Relaxed surfaces of Al3Ti7B20 (Pmmm)

Miller indices refer to the conventional cell with roughly a = 15.1 Å, b = 5.2 Å, c = 3.2 Å. A slab's termination, or an adsorbate's site, needn't be the most stable one. Unless it was free, the lattice is the bulk crystal's, which may come from another functional.

A (211) slab with Al8B24Ti5 beyond the crystal's formula (Al17B84Ti26), relaxed in r2SCAN:
127
Lattice="6.1331 0 0 -2.7455 16.0291 0 0 0 29.6432" pbc="T T F"
Al 3.195 7.462 9.271
B 3.942 1.084 9.395
B 3.28 2.55 9.445
B 1.734 5.819 9.595
Al 1.007 12.191 9.594
B 1.004 7.3 9.725
Al 1.786 0.965 9.775
Al -0.401 5.656 9.986
B 5.493 0.706 10.064
B 4.005 3.912 10.194
B 3.445 15.226 10.17
B 3.252 5.466 10.322
Ti 1.204 15.062 10.445
B 1.706 8.656 10.512
Ti 1.742 3.771 10.653
B 0.989 10.223 10.677
B -0.429 13.329 10.815
B -1.163 14.871 10.812
Ti -0.512 8.489 10.911
B 0.116 2.046 10.954
B -0.618 3.605 11.026
B 3.977 6.737 11.321
B 3.264 8.361 11.332
Ti 3.385 13.229 11.254
B 1.826 11.46 11.546
Ti 3.95 1.883 11.551
B 1.052 13.03 11.692
B 2.329 0.136 11.833
Ti 1.733 6.615 11.798
Al -0.571 11.305 11.796
B 1.578 1.709 11.919
B 0.091 4.856 12.071
B -0.649 6.443 12.151
Al 0.023 0.03 12.275
B 4.02 9.597 12.269
B 3.301 11.162 12.357
Al 3.918 4.697 12.466
B 1.808 14.3 12.596
Ti 1.699 9.435 12.741
B 1.07 15.867 12.67
B 2.335 2.989 12.827
B 1.588 4.553 12.912
Ti -0.527 14.148 13.032
B 0.103 7.715 13.077
B -0.649 9.275 13.173
Ti 0.002 2.821 13.279
B -2.111 12.407 13.353
B 3.291 13.988 13.44
Ti 3.914 7.555 13.538
B 4.554 1.099 13.626
B 3.811 2.681 13.708
Ti 1.693 12.264 13.8
B 2.322 5.805 13.888
B 1.584 7.394 13.966
Ti 2.216 0.941 14.055
B 0.095 10.53 14.124
B -0.642 12.096 14.217
Ti -0.002 5.656 14.3
B -2.116 15.247 14.4
B -0.109 0.788 14.496
Al 3.916 10.376 14.518
B 4.549 3.929 14.664
B 3.808 5.495 14.743
Al 1.694 15.091 14.822
B 2.326 8.657 14.901
B 1.585 10.224 14.979
Al 2.217 3.776 15.125
B 0.109 13.365 15.147
B -0.629 14.935 15.244
Ti 0.002 8.497 15.344
B 0.642 2.057 15.426
B -0.095 3.623 15.519
Ti -2.216 13.212 15.588
B 4.549 6.759 15.677
Ti 4.44 1.888 15.844
B 3.811 8.348 15.755
B 2.322 11.472 15.935
B 1.58 13.053 16.017
Ti 2.219 6.598 16.105
B 2.842 0.165 16.203
B 2.111 1.746 16.29
Ti -0.002 11.331 16.364
B 0.649 4.878 16.471
Ti 0.527 0.005 16.611
B -0.103 6.438 16.567
B -1.588 9.599 16.731
B 3.798 11.164 16.816
Ti 4.434 4.717 16.902
B 2.317 14.315 16.973
B 1.58 15.882 17.047
Al 2.215 9.456 17.178
B 2.832 2.991 17.286
B 2.113 4.556 17.374
Al -0.023 14.122 17.368
B 0.649 7.709 17.492
B -0.091 9.297 17.572
B -1.578 12.443 17.724
Al 0.571 2.848 17.848
Ti 4.4 7.538 17.846
B -2.329 14.017 17.81
B 5.081 1.122 17.951
B 4.307 2.692 18.097
Ti 2.184 12.27 18.092
B 2.869 5.792 18.311
B 2.156 7.416 18.322
Ti 2.748 0.923 18.39
B 0.618 10.547 18.618
Ti 0.512 5.663 18.732
B -0.116 12.107 18.689
B 0.429 0.824 18.829
B -1.583 15.31 18.832
B 5.144 3.929 18.966
Ti -1.742 10.382 18.99
B 4.427 5.496 19.131
Ti 2.184 15.12 19.198
B 2.881 8.686 19.321
B 2.129 10.241 19.449
B -0.058 14.956 19.473
B 0.64 13.446 19.579
Al 0.401 8.497 19.657
B -1.004 6.852 19.918
Al -1.786 13.187 19.868
Al 5.126 1.961 20.049
B 4.399 8.334 20.048
B 2.854 11.603 20.199
B 2.191 13.068 20.249
Al 2.938 6.69 20.372

A (211) slab with Al5B12 beyond the crystal's formula (Al17B92Ti28), relaxed in r2SCAN:
137
Lattice="6.1331 0 0 -2.7455 16.0291 0 0 0 29.6432" pbc="T T F"
B 3.388 12.4 9.142
B 2.727 13.869 9.199
Al 3.22 7.497 9.276
B 3.955 1.137 9.369
B 3.27 2.578 9.437
Al 1.248 12.285 9.517
B 1.746 5.829 9.57
Al 1.793 0.984 9.741
B 1.01 7.298 9.702
B -1.177 12.046 9.818
B -0.471 10.547 9.906
B 5.482 0.756 10.048
Al -0.383 5.655 9.987
B 3.467 15.225 9.96
B 4.004 3.927 10.203
Ti 3.416 10.409 10.164
B 3.264 5.479 10.303
Ti 1.22 15.095 10.37
B 1.747 8.654 10.473
Ti 1.739 3.786 10.643
B 1.04 10.216 10.558
B -0.41 13.376 10.695
B -1.146 14.929 10.775
Ti -0.532 8.468 10.892
B 0.112 2.049 10.956
B -0.618 3.612 11.031
B 3.995 6.736 11.316
Ti 3.425 13.203 11.283
B 3.254 8.317 11.396
Ti 3.944 1.896 11.549
B 1.793 11.463 11.581
B 1.044 13.035 11.665
B 2.314 0.147 11.819
Ti 1.726 6.607 11.792
B 1.576 1.715 11.907
Al -0.513 11.348 12.018
B 0.092 4.856 12.072
Al 0.008 0.006 12.181
B -0.649 6.431 12.164
B 4.008 9.579 12.318
B 3.282 11.15 12.412
Al 3.924 4.698 12.457
B 1.805 14.306 12.571
B 1.066 15.871 12.649
B 2.335 2.988 12.823
Ti 1.684 9.43 12.752
B 1.593 4.553 12.91
Ti -0.525 14.135 13.022
B 0.104 7.704 13.082
B -0.642 9.273 13.169
Ti 0.003 2.827 13.276
B -2.112 12.412 13.366
B 3.279 13.995 13.445
Ti 3.912 7.548 13.544
B 4.553 1.094 13.614
B 3.811 2.677 13.703
Ti 1.677 12.26 13.801
B 2.329 5.808 13.878
Ti 2.211 0.938 14.048
B 1.582 7.39 13.972
B 0.098 10.53 14.139
B -0.641 12.1 14.237
Ti 0.001 5.652 14.307
B -2.116 15.246 14.396
B -0.108 0.782 14.479
Al 3.911 10.368 14.572
B 4.545 3.93 14.655
B 3.808 5.495 14.736
Al 1.694 15.091 14.822
B 2.325 8.657 14.907
B 1.589 10.223 14.988
Al 2.222 3.785 15.071
B 0.108 13.371 15.165
B -0.63 14.936 15.247
Ti -0.001 8.501 15.337
B 0.641 2.053 15.406
B -0.098 3.623 15.504
Ti -2.211 13.215 15.595
B 4.551 6.763 15.671
Ti 4.456 1.893 15.843
B 3.804 8.345 15.765
B 2.322 11.475 15.94
B 1.581 13.059 16.03
Ti 2.221 6.604 16.099
B 2.854 0.158 16.198
B 2.112 1.741 16.277
Ti -0.003 11.326 16.367
B 0.642 4.879 16.475
Ti 0.525 0.018 16.621
B -0.104 6.448 16.561
B -1.593 9.6 16.733
B 3.799 11.165 16.821
Ti 4.449 4.723 16.891
B 2.321 14.31 16.994
B 1.583 15.876 17.072
B 2.851 3.003 17.231
Al 2.209 9.455 17.186
B 2.125 4.573 17.325
B 0.649 7.722 17.479
Al -0.008 14.146 17.462
Al 0.513 2.804 17.625
B -0.092 9.296 17.571
B -1.576 12.437 17.736
B -2.314 14.006 17.825
Ti 4.407 7.545 17.851
B 5.09 1.118 17.978
B 4.341 2.689 18.063
Ti 2.189 12.256 18.095
B 2.879 5.836 18.248
B 2.139 7.417 18.327
Ti 2.708 0.949 18.36
B 0.618 10.541 18.613
B -0.112 12.104 18.687
Ti 0.532 5.684 18.751
B 0.41 0.776 18.948
B -1.599 15.253 18.869
Ti -1.739 10.367 19
B 5.093 3.937 19.085
B 4.386 5.499 19.17
B 2.869 8.673 19.34
Ti 2.167 15.087 19.273
B 2.129 10.225 19.44
Ti 2.717 3.744 19.479
B 0.651 13.396 19.596
B 0.471 3.606 19.738
Al 0.383 8.497 19.656
B -0.079 14.957 19.683
B 1.177 2.106 19.825
B -1.01 6.855 19.941
Al -1.793 13.169 19.902
Al 4.885 1.867 20.126
B 4.387 8.324 20.073
B 2.863 11.575 20.206
B 2.178 13.015 20.274
B 3.406 0.283 20.445
Al 2.913 6.656 20.367
B 2.745 1.753 20.501

A (211) slab with Al5B8 beyond the crystal's formula (Al17B88Ti28), relaxed in r2SCAN:
133
Lattice="6.1331 0 0 -2.7455 16.0291 0 0 0 29.6432" pbc="T T F"
B 3.381 12.415 9.135
B 2.689 13.883 9.225
Al 3.235 7.518 9.267
Al 1.245 12.279 9.519
B 1.743 5.813 9.579
B 1.029 7.299 9.694
Al 1.701 0.944 9.755
B -1.174 12.057 9.798
B -0.469 10.55 9.902
Al -0.377 5.666 10.01
B 3.453 15.248 10.009
Ti 3.417 10.435 10.167
B 5.499 0.713 10.256
B 3.283 5.464 10.278
B 4.004 3.95 10.383
Ti 1.244 15.085 10.424
B 1.758 8.66 10.466
B 1.042 10.219 10.562
Ti 1.766 3.812 10.698
B -0.404 13.37 10.696
B -1.124 14.928 10.77
Ti -0.526 8.469 10.891
B 0.113 2.058 10.956
B -0.62 3.617 11.043
B 4.01 6.745 11.3
Ti 3.428 13.218 11.27
Ti 3.939 1.915 11.417
B 3.265 8.324 11.387
B 1.794 11.465 11.589
B 1.051 13.045 11.663
B 2.323 0.155 11.808
Ti 1.739 6.607 11.785
B 1.59 1.728 11.899
Al -0.512 11.358 12.021
B 0.116 4.859 12.078
B -0.64 6.435 12.163
B 4.016 9.583 12.313
Al -2.689 16.01 12.275
B 3.288 11.153 12.412
Al 3.934 4.736 12.542
B 1.799 14.311 12.586
Ti 1.686 9.433 12.748
B 1.059 15.876 12.66
B 2.338 2.984 12.835
B 1.601 4.55 12.928
Ti -0.528 14.147 13.011
B 0.109 7.708 13.078
B -0.639 9.277 13.169
Ti 0.011 2.826 13.253
B -2.113 12.413 13.373
Ti 3.919 7.543 13.541
B 3.277 13.994 13.453
B 4.554 1.102 13.593
B 3.816 2.671 13.689
Ti 1.684 12.259 13.813
B 2.331 5.809 13.886
Ti 2.219 0.946 14.032
B 1.583 7.39 13.97
B 0.095 10.53 14.141
B -0.638 12.105 14.236
Ti 0.003 5.657 14.313
B -2.115 15.245 14.4
B -0.112 0.783 14.476
Al 3.913 10.379 14.565
B 4.549 3.926 14.651
B 3.807 5.495 14.748
Al 1.694 15.091 14.822
B 2.326 8.657 14.895
B 1.584 10.227 14.992
Al 2.22 3.774 15.078
B 0.112 13.369 15.168
B -0.63 14.936 15.243
Ti -0.003 8.496 15.33
B 0.638 2.048 15.407
B -0.095 3.622 15.502
Ti -2.219 13.207 15.611
B 4.55 6.763 15.673
Ti 4.449 1.893 15.83
B 3.803 8.344 15.757
B 2.318 11.481 15.954
B 1.579 13.051 16.05
Ti 2.214 6.609 16.102
B 2.857 0.159 16.19
B 2.113 1.74 16.27
Ti -0.011 11.327 16.39
B 0.639 4.876 16.474
Ti 0.528 0.005 16.632
B -0.109 6.444 16.565
B -1.601 9.602 16.715
B 3.795 11.168 16.808
Ti 4.447 4.72 16.895
B 2.329 14.306 16.983
Al 2.199 9.416 17.101
B 1.589 15.871 17.058
B 2.845 2.999 17.231
B 2.117 4.569 17.33
Al -0.057 14.172 17.368
B 0.64 7.718 17.48
Al 0.512 2.794 17.622
B -0.116 9.294 17.565
B -1.59 12.425 17.744
B -2.323 13.998 17.836
Ti 4.395 7.546 17.859
B 5.082 1.108 17.98
B 4.339 2.688 18.054
Ti 2.194 12.238 18.226
B 2.868 5.829 18.256
B 2.124 7.407 18.344
Ti 2.705 0.935 18.373
B 0.62 10.536 18.6
B -0.113 12.095 18.687
Ti 0.526 5.683 18.752
B 0.404 0.783 18.947
Ti -1.766 10.341 18.945
B -1.621 15.254 18.873
B 5.092 3.933 19.082
B 4.375 5.492 19.177
Ti 2.144 15.097 19.219
B 2.129 10.203 19.261
B 2.85 8.688 19.365
B 0.634 13.439 19.387
Ti 2.716 3.718 19.476
Al 0.377 8.487 19.633
B -0.065 14.934 19.634
B 0.469 3.602 19.741
B 1.174 2.095 19.845
B -1.029 6.854 19.949
Al -1.701 13.208 19.888
Al 4.888 1.873 20.124
B 4.39 8.34 20.064
B 3.444 0.269 20.418
Al 2.898 6.635 20.376
B 2.752 1.738 20.508

A (211) slab with Al9B16Ti2 beyond the crystal's formula (Al21B96Ti30), relaxed in r2SCAN:
147
Lattice="6.1331 0 0 -2.7455 16.0291 0 0 0 30.6766" pbc="T T F"
Al -0.878 5.416 8.112
B 3.998 6.772 9.309
Al 3.229 13.098 9.268
B 3.198 8.228 9.45
Al 3.737 1.794 9.505
B 1.759 11.468 9.595
Ti 1.733 6.6 9.731
B 1.046 12.957 9.682
B 2.266 0.166 9.839
B 1.557 1.659 9.921
B 0.108 4.929 10.033
Al -0.36 11.307 9.993
B -0.624 6.496 10.111
Al 0.137 0.047 10.217
B 4.015 9.54 10.232
B 3.276 11.11 10.318
Al 3.948 4.826 10.462
B 1.764 14.293 10.488
B 1.032 15.841 10.573
Ti 1.745 9.426 10.666
B 2.264 2.971 10.759
B 1.569 4.543 10.812
Ti -0.532 14.139 10.848
B 0.149 7.745 10.989
Ti -0.025 2.823 11.106
B -0.615 9.285 11.079
B 4.006 12.388 11.316
B 3.255 13.969 11.401
Ti 3.938 7.563 11.537
B 4.51 1.079 11.574
B 3.768 2.665 11.642
B 2.307 5.807 11.833
Ti 1.731 12.27 11.802
B 1.595 7.389 11.906
Ti 2.244 0.947 12.041
B 0.097 10.527 12.093
B -0.643 12.097 12.168
Ti 0.01 5.673 12.257
B -2.129 15.231 12.319
B -0.13 0.784 12.399
Al 3.924 10.353 12.469
B 4.531 3.923 12.567
B 3.801 5.503 12.681
Al 1.675 15.08 12.739
B 2.336 8.656 12.847
B 1.592 10.221 12.935
Al 2.191 3.782 12.986
B 0.104 13.365 13.089
B -0.635 14.928 13.163
B 0.623 2.052 13.328
Ti 0.006 8.5 13.287
B -0.112 3.616 13.405
B 4.553 6.768 13.622
Ti -2.22 13.202 13.559
B 3.817 8.344 13.717
Ti 4.432 1.887 13.799
B 2.331 11.473 13.895
B 1.582 13.054 13.976
B 2.845 0.155 14.136
Ti 2.222 6.614 14.075
B 2.1 1.74 14.213
Ti 0.001 11.325 14.316
B 0.63 4.87 14.38
Ti 0.52 0.004 14.548
B -0.103 6.451 14.48
B -1.58 9.599 14.66
B 3.81 11.161 14.743
Ti 4.437 4.713 14.806
B 2.323 14.31 14.911
B 1.582 15.878 14.989
Al 2.223 9.436 15.084
B 2.838 2.993 15.157
B 2.109 4.558 15.24
Al 0 14.153 15.338
B 0.637 7.719 15.436
B -0.093 9.284 15.52
Al 0.523 2.84 15.592
B -1.582 12.428 15.688
B -2.323 13.995 15.766
B 5.069 1.116 15.934
Ti 4.442 7.563 15.87
B 4.326 2.677 16.016
Ti 2.226 12.272 16.128
B 2.848 5.825 16.197
B 2.115 7.406 16.297
Ti 2.744 0.951 16.361
B 0.646 10.537 16.463
B -0.1 12.121 16.541
Ti 0.523 5.662 16.602
B -1.582 15.251 16.701
B 0.414 0.804 16.782
Ti -1.687 10.389 16.877
B 5.062 3.932 16.96
B 4.326 5.508 17.055
Ti 2.22 15.104 17.118
B 2.858 8.661 17.271
B 2.122 10.224 17.349
Ti 2.74 3.776 17.389
B 0.635 13.377 17.514
B -0.104 14.94 17.588
B 1.153 2.055 17.742
Al 0.555 8.494 17.69
B 0.409 3.62 17.83
Al -1.675 13.225 17.938
B -1.055 6.773 17.995
B 4.347 8.353 18.109
Al 4.954 1.924 18.207
B 2.876 11.493 18.278
Ti 2.735 6.603 18.42
B 2.129 13.074 18.358
B 3.389 0.179 18.509
B 2.648 1.749 18.584
Ti 0.502 11.329 18.636
B 1.151 4.887 18.771
B 0.439 6.469 18.843
Ti 1.014 0.006 18.875
B -1.023 9.611 19.035
Ti 4.94 4.713 19.14
B -1.764 11.197 19.103
B 2.878 14.336 19.275
B 2.128 15.917 19.361
B 3.36 2.991 19.598
Ti 2.77 9.453 19.571
B 2.597 4.531 19.688
Ti 0.532 14.166 19.829
B 1.176 7.733 19.865
B 0.481 9.306 19.918
Ti 1.001 2.85 20.01
B -1.032 12.464 20.104
Al -1.203 7.45 20.215
B -1.764 14.012 20.189
B 5.602 1.166 20.359
B 4.864 2.736 20.445
Al 2.609 12.229 20.459
B 3.37 5.78 20.566
B 2.638 7.347 20.643
Al 3.105 0.97 20.684
B 1.188 10.617 20.755
B 0.479 12.111 20.838
Ti 1.012 5.677 20.946
B -1.046 15.348 20.994
B 0.987 0.808 21.082
B -0.453 4.048 21.227
Al -0.991 10.482 21.172
B 4.881 5.505 21.368
Al 2.904 15.208 21.408
Al 3.623 6.86 22.564

A (211) slab with Al5B12 beyond the crystal's formula (Al17B92Ti28), relaxed in r2SCAN:
137
Lattice="6.1331 0 0 -2.7455 16.0291 0 0 0 30.6766" pbc="T T F"
Al 3.225 13.126 9.26
B 1.732 11.457 9.623
B 1.052 12.954 9.689
B 2.27 0.22 9.864
B 1.56 1.653 9.959
Al -0.39 11.311 10.018
B 0.013 4.911 10.145
Al 0.099 0.099 10.236
B -0.662 6.359 10.224
B 3.267 11.106 10.326
B 3.971 9.584 10.395
Al 3.998 4.762 10.522
B 1.747 14.288 10.503
B 1.033 15.854 10.545
B 2.293 2.99 10.749
Ti 1.739 9.472 10.716
B 1.558 4.544 10.827
Ti -0.537 14.151 10.845
B 0.084 7.705 11.004
Ti 0.039 2.856 11.14
B -0.639 9.27 11.085
B 4.003 12.411 11.306
Ti 3.946 7.563 11.433
B 3.247 13.974 11.403
B 4.537 1.111 11.471
B 3.805 2.673 11.564
B 2.317 5.818 11.746
B 1.591 7.386 11.812
Ti 1.724 12.261 11.807
Ti 2.237 0.956 12.059
B 0.098 10.524 12.098
B -0.649 12.103 12.169
Ti 0.033 5.67 12.321
B -2.129 15.24 12.327
B -0.131 0.782 12.416
Al 3.917 10.378 12.533
B 4.526 3.92 12.604
B 3.794 5.494 12.683
Al 1.672 15.108 12.708
B 2.318 8.641 12.826
B 1.584 10.215 12.942
Al 2.221 3.783 12.963
B 0.102 13.371 13.085
B -0.632 14.934 13.155
B 0.632 2.053 13.335
Ti 0.011 8.484 13.275
B -0.106 3.617 13.427
B 4.551 6.767 13.596
Ti -2.225 13.197 13.567
B 3.811 8.332 13.681
Ti 4.432 1.893 13.796
B 2.325 11.473 13.897
Ti 2.214 6.612 14.044
B 1.578 13.057 13.974
B 2.853 0.16 14.127
B 2.109 1.743 14.217
Ti -0.008 11.327 14.317
B 0.638 4.874 14.391
B -0.109 6.451 14.487
Ti -2.229 16.024 14.556
B -1.589 9.591 14.654
Ti 4.438 4.71 14.835
B 3.802 11.159 14.755
B 2.321 14.31 14.91
B 1.585 15.878 14.988
Al 2.217 9.425 15.084
B 2.847 2.994 15.169
B 2.116 4.561 15.25
Al 0 14.153 15.338
B 0.63 7.715 15.426
B -0.102 9.282 15.507
Al 0.529 2.851 15.592
B -1.585 12.427 15.689
Ti 4.44 7.566 15.841
B -2.321 13.996 15.767
B 5.077 1.117 15.921
B 4.335 2.685 16.022
Ti 2.229 12.281 16.12
B 2.855 5.826 16.19
B 2.108 7.403 16.286
Ti 2.753 0.949 16.359
B 0.637 10.533 16.46
B -0.108 12.116 16.549
Ti 0.532 5.665 16.632
B -1.578 15.248 16.703
B 0.42 0.803 16.78
Ti -1.687 10.383 16.881
B 5.067 3.944 16.996
B 4.328 5.51 17.08
Ti 2.225 15.108 17.11
B 2.852 8.659 17.25
B 2.113 10.223 17.341
Ti 2.734 3.793 17.402
B 0.632 13.372 17.522
B -0.102 14.935 17.592
B 1.161 2.061 17.735
Al 0.524 8.493 17.714
B 0.427 3.635 17.851
B -1.048 6.782 17.993
Al -1.672 13.197 17.969
Al 4.962 1.898 18.143
B 4.353 8.356 18.072
B 2.877 11.494 18.26
B 2.129 13.066 18.349
Ti 2.713 6.606 18.355
B 3.394 0.173 18.508
B 2.647 1.752 18.578
Ti 0.509 11.32 18.617
Ti 1.022 0.015 18.869
B 1.154 4.89 18.864
B 0.429 6.459 18.931
B -1.06 9.603 19.112
Ti 4.932 4.713 19.244
B -1.792 11.165 19.205
B 2.886 14.332 19.274
B 2.131 15.894 19.371
Ti 2.707 9.42 19.537
B 3.385 3.006 19.592
B 2.661 4.571 19.672
Ti 0.537 14.154 19.832
B 1.188 7.732 19.85
B 0.453 9.286 19.928
Ti 1.007 2.804 19.961
B -1.033 12.451 20.131
Al -1.252 7.515 20.154
B -1.747 14.017 20.174
B 4.908 2.692 20.281
B 5.612 1.17 20.35
Al 2.647 12.177 20.44
B 3.408 5.918 20.453
B 2.733 7.365 20.531
Al 3.135 0.966 20.659
B 1.186 10.623 20.718
B 0.475 12.056 20.813
B -1.052 15.352 20.988
B 1.013 0.819 21.053
Al 2.909 15.179 21.417

A (211) slab with Al5B4 beyond the crystal's formula (Al17B84Ti28), relaxed in r2SCAN:
129
Lattice="6.1331 0 0 -2.7455 16.0291 0 0 0 30.6766" pbc="T T F"
Al 3.24 13.149 9.288
B 1.746 11.475 9.606
B 1.038 12.97 9.708
Al -0.374 11.325 10.023
B 3.29 11.116 10.31
Al -2.717 16.024 10.251
B 3.97 9.569 10.399
B 1.74 14.301 10.537
Al 3.892 4.702 10.55
Ti 1.753 9.484 10.731
B 1.06 15.812 10.743
B 2.277 3.013 10.933
Ti -0.502 14.158 10.9
B 1.589 4.484 11.016
B 0.09 7.733 11.138
B -0.625 9.253 11.069
Ti 0.075 2.863 11.264
B -2.113 12.407 11.309
B 3.265 13.97 11.426
B 4.554 1.107 11.474
Ti 3.96 7.593 11.473
B 3.824 2.659 11.557
B 2.325 5.836 11.743
B 1.593 7.394 11.807
Ti 1.735 12.27 11.803
Ti 2.249 0.949 11.931
B 0.111 10.531 12.101
Ti 0.023 5.687 12.193
B -0.634 12.109 12.172
B -2.106 15.244 12.32
B -0.108 0.796 12.41
Al 3.937 10.382 12.537
B 4.55 3.925 12.596
B 3.811 5.512 12.681
B 2.337 8.645 12.828
Al 1.723 15.088 12.801
B 1.601 10.223 12.942
Al 2.263 3.803 13.057
B 0.106 13.37 13.099
B -0.627 14.935 13.168
Ti 0.03 8.518 13.312
B 0.63 2.047 13.357
B -0.108 3.619 13.445
B 4.557 6.768 13.604
Ti -2.214 13.21 13.562
B 3.825 8.336 13.69
Ti 4.434 1.9 13.769
B 2.336 11.478 13.901
Ti 2.223 6.606 14.029
B 1.582 13.055 13.98
B 2.854 0.164 14.109
B 2.114 1.737 14.195
Ti 0.004 11.329 14.329
B 0.633 4.883 14.374
B -0.1 6.453 14.467
Ti 0.526 0.003 14.55
B -1.588 9.593 14.665
Ti 4.44 4.719 14.829
B 3.812 11.164 14.756
B 2.325 14.311 14.908
B 1.581 15.882 14.983
Al 2.229 9.432 15.09
B 2.845 2.993 15.165
B 2.109 4.567 15.249
Al 0 14.153 15.338
B 0.637 7.709 15.428
B -0.099 9.283 15.512
Al 0.517 2.844 15.586
B -1.581 12.423 15.694
Ti 4.439 7.558 15.848
B -2.325 13.995 15.768
B 5.067 1.112 15.921
B 4.333 2.683 16.012
Ti 2.22 12.273 16.127
B 2.846 5.823 16.209
Ti 2.742 0.947 16.348
B 2.113 7.393 16.302
B 0.632 10.539 16.481
Ti 0.523 5.671 16.648
B -0.108 12.112 16.567
B -1.582 15.25 16.697
B 0.41 0.798 16.775
Ti -1.688 10.376 16.908
B 5.054 3.94 16.986
B 4.321 5.508 17.073
Ti 2.214 15.095 17.114
B 2.854 8.657 17.232
B 2.116 10.229 17.32
Ti 2.715 3.758 17.365
B 0.627 13.37 17.508
Al 0.483 8.473 17.62
B -0.106 14.935 17.577
B 1.144 2.053 17.734
B 0.409 3.632 17.848
Al -1.723 13.218 17.875
B -1.066 6.765 17.996
Al 4.942 1.894 18.14
B 4.329 8.351 18.081
B 2.854 11.48 18.267
B 2.106 13.061 18.357
B 3.379 0.168 18.505
Ti 2.723 6.59 18.484
B 2.634 1.746 18.575
Ti 0.496 11.328 18.746
Ti 1.011 0.006 18.873
B 1.152 4.882 18.87
B 0.42 6.44 18.933
B -1.078 9.618 19.12
Ti 4.919 4.683 19.204
B -1.809 11.169 19.203
B 2.868 14.335 19.25
Ti 2.67 9.413 19.413
B 2.113 15.898 19.368
B 2.655 4.544 19.538
B 3.37 3.023 19.607
B 1.157 7.792 19.661
B 0.469 9.263 19.743
Ti 0.502 14.147 19.777
Ti 0.993 2.793 19.946
B -1.06 12.493 19.933
Al -1.147 7.574 20.126
B -1.74 14.004 20.14
B 4.908 2.707 20.277
B 5.589 1.161 20.367
Al 2.717 12.281 20.426
Al 3.12 0.951 20.653
B -1.038 15.336 20.969
B 0.999 0.801 21.071
Al 2.894 15.156 21.388

A (211) slab with Al3 beyond the crystal's formula (Al15B80Ti28), relaxed in r2SCAN:
123
Lattice="6.1331 0 0 -2.7455 16.0291 0 0 0 25.5233" pbc="T T F"
Al 1.167 12.23 7.48
Al 1.691 0.927 7.726
B -0.494 10.528 7.862
B -1.145 12.022 7.937
Al -0.54 5.659 7.987
B 3.455 15.275 8.104
B 5.51 0.713 8.182
Ti 3.445 10.419 8.204
B 3.979 3.963 8.362
B 3.283 5.43 8.444
Ti 1.255 15.118 8.439
B 1.079 10.17 8.47
B 1.793 8.663 8.55
B -0.404 13.381 8.647
Ti 1.777 3.802 8.688
B -1.129 14.922 8.734
B 0.122 2.072 8.902
Ti -0.475 8.509 8.898
B -0.6 3.614 8.979
Ti 3.417 13.216 9.101
B 4.022 6.777 9.175
B 3.292 8.341 9.234
Ti 3.948 1.907 9.353
B 1.814 11.473 9.521
Ti 1.718 6.629 9.619
B 1.069 13.052 9.597
B 2.343 0.154 9.765
B 1.597 1.738 9.85
B 0.119 4.868 10.021
Al -0.473 11.332 9.981
B -0.625 6.449 10.115
Al 0.054 0.021 10.227
B 4.018 9.583 10.271
B 3.282 11.163 10.375
Al 3.963 4.74 10.485
B 1.806 14.304 10.536
B 1.066 15.875 10.62
Ti 1.714 9.459 10.733
B 2.33 2.987 10.79
B 1.588 4.56 10.874
Ti -0.516 14.151 10.935
B 0.116 7.707 11.033
B -0.622 9.276 11.109
Ti 0.009 2.832 11.183
B -2.104 12.425 11.292
B 3.289 13.993 11.373
B 4.554 1.108 11.542
Ti 3.918 7.541 11.451
B 3.815 2.678 11.626
B 2.33 5.823 11.803
Ti 1.698 12.266 11.75
B 1.595 7.396 11.89
Ti 2.226 0.949 12
B 0.102 10.533 12.086
B -0.636 12.105 12.171
Ti 0.007 5.662 12.252
B -2.113 15.247 12.335
B -0.107 0.787 12.417
Al 3.915 10.373 12.51
B 4.547 3.933 12.588
B 3.806 5.506 12.671
Al 1.694 15.091 12.762
B 2.327 8.647 12.852
B 1.586 10.22 12.936
Al 2.218 3.78 13.014
B 0.107 13.366 13.106
B -0.632 14.934 13.188
Ti -0.007 8.491 13.272
B 0.636 2.048 13.353
B -0.102 3.619 13.437
Ti -2.226 13.203 13.523
B 4.539 6.757 13.633
B 3.803 8.33 13.721
Ti 4.435 1.887 13.773
B 2.318 11.474 13.898
B 1.579 13.045 13.981
Ti 2.216 6.611 14.073
B 2.844 0.16 14.15
B 2.104 1.728 14.231
Ti -0.009 11.321 14.34
B 0.622 4.877 14.415
B -0.116 6.445 14.491
Ti 0.516 0.002 14.588
B -1.588 9.593 14.65
B 3.803 11.165 14.733
Ti 4.42 4.694 14.79
B 2.322 14.307 14.903
Al 2.17 9.412 15.038
B 1.582 15.878 14.987
B 2.851 2.99 15.148
B 2.115 4.57 15.252
Al -0.054 14.132 15.296
B 0.625 7.704 15.408
Al 0.473 2.82 15.542
B -0.119 9.284 15.502
B -1.597 12.415 15.673
B -2.343 13.999 15.758
B 5.064 1.101 15.927
Ti 4.415 7.524 15.904
B 4.319 2.68 16.002
Ti 2.185 12.246 16.17
B 2.841 5.811 16.289
B 2.111 7.376 16.349
Ti 2.716 0.936 16.423
B 0.6 10.538 16.544
Ti 0.475 5.643 16.626
B -0.122 12.08 16.621
Ti 4.356 10.351 16.835
B -1.617 15.26 16.79
B 0.404 0.772 16.877
B 4.34 5.489 16.973
B 5.054 3.983 17.053
B 2.85 8.723 17.079
Ti 2.132 15.064 17.084
B 2.154 10.189 17.161
Ti 2.688 3.734 17.319
B 0.623 13.439 17.341
B -0.068 14.907 17.42
Al 0.54 8.494 17.537
B 1.145 2.131 17.586
B 0.494 3.625 17.662
Al -1.691 13.226 17.798
Al 4.966 1.922 18.043
